Relaxed structures from a DFT study of the reaction O-H* + InEt3 → O-InEt2* + C2H6 (first ligand exchange) on hydroxylated wurtzite ZnO(0001), with 5.6 bridging OH per nm²

They can include metastable forms and reference structures, such as a clean host or a free molecule. Learned potentials proposed many of the starting structures, and made any amorphous part.

A slab (C4H21InO54Zn48), relaxed in r2SCAN+rVV10 with the first 54 atoms held:
128
Lattice="11.174 0 0 -5.587 9.677 0 0 0 30" pbc="T T F"
H 0.863 1.576 6
H 6.45 1.576 6
H 0.863 4.802 6
H 6.45 4.802 6
H 0.863 8.027 6
H 6.45 8.027 6
O 0.86 1.577 6.964
O 6.447 1.577 6.964
O 3.672 3.197 6.997
O 9.259 3.197 6.997
O 0.86 4.803 6.964
O 6.447 4.803 6.964
O -1.915 6.423 6.997
O 3.672 6.423 6.997
O 0.86 8.028 6.964
O 6.447 8.029 6.964
O -1.915 9.648 6.997
O 3.672 9.648 6.997
Zn 4.475 1.585 7.592
Zn 10.062 1.585 7.592
Zn 1.898 3.19 7.626
Zn 7.486 3.19 7.626
Zn -1.112 4.81 7.592
Zn 4.475 4.81 7.592
Zn -3.688 6.416 7.626
Zn 1.898 6.416 7.626
Zn -1.112 8.036 7.592
Zn 4.475 8.036 7.592
Zn -3.688 9.642 7.626
Zn 1.898 9.642 7.626
O 4.606 1.587 9.586
O 10.193 1.587 9.586
O 1.752 3.179 9.559
O 7.339 3.179 9.559
O -0.981 4.812 9.586
O 4.606 4.812 9.586
O 1.752 6.405 9.559
O 7.339 6.405 9.559
O -0.981 8.038 9.586
O 4.606 8.038 9.586
O -3.836 9.63 9.559
O 1.752 9.63 9.559
Zn 3.638 3.2 10.166
Zn 9.225 3.2 10.166
Zn -1.949 6.425 10.166
Zn 3.638 6.425 10.166
Zn -1.949 9.651 10.166
Zn 3.638 9.651 10.166
Zn 0.864 1.565 10.272
Zn 6.451 1.565 10.272
Zn 0.864 4.791 10.272
Zn 6.451 4.79 10.272
Zn 0.864 8.016 10.272
Zn 6.451 8.016 10.272
O 9.211 0 12.13
O 3.584 3.191 12.13
O 9.168 3.203 12.134
O -2.026 6.419 12.106
O 3.563 6.424 12.142
O -1.972 9.637 12.116
O 0.892 1.55 12.243
O 6.476 1.597 12.219
O 0.888 4.796 12.249
O 6.448 4.773 12.228
O 0.908 8.034 12.234
O 6.451 8.011 12.218
Zn 4.569 1.581 12.689
Zn 10.149 1.618 12.724
Zn -1.047 4.825 12.681
Zn 4.544 4.812 12.704
Zn -1.024 8.007 12.664
Zn 4.544 8.035 12.696
Zn 1.79 3.168 12.931
Zn 7.345 6.391 12.927
Zn -3.77 9.59 12.908
Zn 1.808 9.676 12.904
Zn 7.371 3.189 13
Zn 1.767 6.418 12.98
O 4.53 1.572 14.608
O 4.453 4.822 14.634
O -1.063 4.902 14.597
O -1.017 7.942 14.573
O 4.488 8.062 14.626
O 10.184 1.704 14.674
O 7.468 0.062 14.887
O 7.288 6.378 14.897
O -3.705 9.519 14.903
O 1.783 3.113 14.982
O 7.394 3.196 14.996
O 1.715 6.428 15.056
Zn 9.349 0.053 15.316
Zn 3.718 3.169 15.331
Zn -1.777 9.582 15.327
Zn 0.81 1.418 15.393
Zn -1.866 3.307 15.398
Zn 0.692 4.731 15.443
Zn -1.992 6.451 15.357
Zn 3.675 6.45 15.367
Zn 0.744 8.184 15.427
Zn 6.245 1.544 15.641
Zn 6.224 4.786 15.577
Zn 6.25 7.981 15.552
O -0.218 9.51 16.643
O 10.949 0.048 16.653
O 5.272 3.175 16.701
O 5.25 6.444 16.707
O -0.517 3.876 16.881
O -1.413 6.613 17.229
H 3.042 1.375 17.408
H -0.185 3.257 17.538
H -1.077 5.742 17.498
H 10.911 0.028 17.614
H 5.141 3.162 17.653
H 5.142 6.481 17.662
H 1.852 6.806 17.72
H 2.279 8.514 17.825
H -3.525 8.737 17.919
In -0.895 8.422 18.331
C 2.627 1.102 18.386
H 1.599 1.488 18.42
C 2.073 7.618 18.423
C -2.888 9.274 18.633
H 3.007 7.353 18.935
H 3.203 1.664 19.127
C 0.918 7.846 19.397
H -3.262 9.025 19.629
H 0.713 6.939 19.971
H 1.174 8.624 20.12

A slab (C4H21InO54Zn48), relaxed in r2SCAN+rVV10 with the first 54 atoms held:
128
Lattice="11.174 0 0 -5.587 9.677 0 0 0 30" pbc="T T F"
H 0.863 1.576 6
H 6.45 1.576 6
H 0.863 4.802 6
H 6.45 4.801 6
H 0.863 8.027 6
H 6.45 8.027 6
O 0.86 1.577 6.964
O 6.447 1.577 6.964
O 3.672 3.197 6.997
O 9.259 3.197 6.997
O 0.86 4.803 6.964
O 6.447 4.803 6.964
O -1.915 6.423 6.997
O 3.672 6.423 6.997
O 0.86 8.028 6.964
O 6.447 8.029 6.964
O -1.915 9.648 6.997
O 3.672 9.649 6.997
Zn 4.475 1.585 7.592
Zn 10.062 1.585 7.592
Zn 1.898 3.19 7.625
Zn 7.486 3.19 7.625
Zn -1.112 4.81 7.592
Zn 4.475 4.81 7.592
Zn -3.689 6.416 7.625
Zn 1.899 6.416 7.625
Zn -1.112 8.036 7.592
Zn 4.475 8.036 7.592
Zn -3.689 9.642 7.625
Zn 1.898 9.642 7.625
O 4.606 1.587 9.586
O 10.193 1.587 9.586
O 1.751 3.179 9.559
O 7.339 3.179 9.559
O -0.981 4.812 9.586
O 4.606 4.812 9.586
O 1.752 6.405 9.559
O 7.339 6.405 9.559
O -0.981 8.038 9.586
O 4.606 8.038 9.586
O -3.836 9.63 9.559
O 1.751 9.63 9.559
Zn 3.638 3.2 10.166
Zn 9.225 3.2 10.166
Zn -1.949 6.425 10.166
Zn 3.638 6.425 10.166
Zn -1.949 9.651 10.166
Zn 3.638 9.651 10.166
Zn 0.864 1.565 10.272
Zn 6.451 1.565 10.272
Zn 0.864 4.791 10.272
Zn 6.451 4.79 10.272
Zn 0.864 8.016 10.272
Zn 6.451 8.016 10.272
O 9.231 0.006 12.109
O 3.586 3.203 12.133
O 9.168 3.208 12.133
O -2.037 6.424 12.115
O 3.557 6.438 12.125
O -1.971 9.661 12.128
O 0.908 1.551 12.243
O 6.455 1.577 12.229
O 6.454 4.772 12.241
O 0.887 8.01 12.227
O 6.473 8.005 12.219
O 0.88 4.787 12.251
Zn 4.547 1.601 12.737
Zn 10.166 1.623 12.709
Zn -1.049 4.834 12.691
Zn 4.534 4.831 12.695
Zn -1.042 8.018 12.67
Zn 4.56 8.035 12.681
Zn 1.827 9.639 12.833
Zn 1.796 3.17 12.949
Zn -3.771 9.589 12.934
Zn 7.374 3.168 12.965
Zn 1.775 6.404 12.98
Zn 7.344 6.393 12.963
O -0.981 1.725 14.645
O -1.099 4.919 14.609
O 4.449 4.906 14.611
O -1.054 7.989 14.584
O 4.51 8.092 14.586
O 4.523 1.663 14.68
O 1.928 9.654 14.801
O -3.708 9.524 14.929
O 1.789 3.136 14.997
O 7.371 3.104 15
O 7.268 6.349 14.965
O 1.704 6.418 15.035
Zn 9.38 0.063 15.303
Zn 0.813 1.445 15.414
Zn -1.869 3.296 15.396
Zn 3.718 3.28 15.417
Zn -1.993 6.484 15.391
Zn 3.665 6.515 15.421
Zn 0.742 8.152 15.372
Zn -1.789 9.634 15.379
Zn 6.322 1.422 15.457
Zn 0.669 4.736 15.456
Zn 6.239 4.72 15.46
Zn 6.212 7.989 15.606
O -0.156 9.587 16.593
O 10.917 0.166 16.653
O 5.061 3.773 16.854
O -0.561 3.861 16.874
O 4.985 6.88 16.863
O -1.28 6.682 17.219
H 5.192 6.137 17.439
H -0.245 3.242 17.54
H 5.355 3.163 17.536
H -1.04 5.784 17.5
H 2.286 7.987 17.623
H 5.282 9.654 17.594
H 1.397 5.576 17.765
H -3.386 9.055 17.791
H 3.043 0.926 17.887
In -0.308 8.331 18.314
C 2.602 0.121 18.488
C 1.746 7.602 18.499
H 2.958 5.785 18.557
C 1.905 6.088 18.59
H 1.745 0.554 19.02
H 2.214 8.088 19.36
C -1.962 9.181 19.436
H 1.475 5.689 19.512
H -2.418 8.383 20.027
H 4.003 0.248 20.142
